Relaxed point defects in UZr3N4 (P2/c)

Each is one defect in a periodic cell, named by the atoms that it adds and removes. Nearby atoms may have rearranged, and its site needn't be the most stable one. Unless it was free, the lattice is the bulk crystal's, which may come from another functional.

One interstitial H atom (HN32U8Zr24, net moment 0.2 μB), relaxed in r2SCAN with the lattice free:
65
Lattice="3.8538 -6.5852 5.3818 3.8544 6.5924 5.3901 -3.796 0.0066 10.7353" pbc="T T T"
N 0.539 -0.849 2.705
Zr 1.452 -2.484 4.036
Zr 1.455 0.832 4.043
N 2.393 -4.108 5.383
N 2.36 -0.852 5.384
N -0.391 0.859 5.398
N 2.394 2.488 5.379
U 3.367 -5.765 6.723
Zr 3.38 -2.472 6.732
Zr 0.513 -0.836 6.732
U 3.38 0.827 6.741
Zr 0.506 2.486 6.729
Zr 3.369 4.134 6.74
N 4.364 -4.102 8.088
N 1.451 -2.474 8.077
N 4.396 -0.865 8.105
N -1.354 -0.85 8.064
N 1.406 0.866 8.064
N 4.353 2.484 8.082
N 1.425 4.115 8.052
Zr 2.434 -4.134 9.403
Zr -0.458 -2.486 9.395
Zr 5.307 -2.502 9.419
U 2.425 -0.824 9.438
Zr -0.467 0.85 9.395
Zr 5.303 0.851 9.422
Zr 2.425 2.498 9.411
U 2.424 5.771 9.428
N 3.468 -2.576 10.735
N 0.361 -0.84 10.709
N 3.477 0.943 10.739
N 0.506 -4.09 10.761
N 6.169 -0.863 10.761
N -2.305 0.873 10.769
N 0.5 2.475 10.754
N 3.412 4.121 10.774
H 2.432 -0.862 11.484
U 1.484 -5.763 12.097
Zr 1.469 -2.464 12.1
Zr -1.42 -0.832 12.085
Zr 4.342 -0.844 12.11
U 1.478 0.825 12.1
Zr -1.397 2.494 12.096
Zr 4.356 2.505 12.116
Zr 1.476 4.117 12.115
N -0.444 -2.461 13.423
N 5.242 0.842 13.437
N -0.498 0.857 13.422
N -0.455 4.095 13.431
N 2.462 -4.064 13.451
N 2.466 2.482 13.46
N 2.485 -0.858 13.61
Zr 0.53 -4.11 14.781
Zr 3.41 -2.499 14.816
U 0.529 -0.819 14.793
Zr 3.409 0.861 14.815
Zr 0.532 2.471 14.785
U 0.519 5.773 14.796
N 1.512 -2.473 16.141
N 4.308 -0.863 16.13
N 1.506 4.117 16.135
N 1.552 0.861 16.153
Zr 2.466 -0.835 17.497
Zr 2.459 2.504 17.485
N 3.359 0.863 18.821
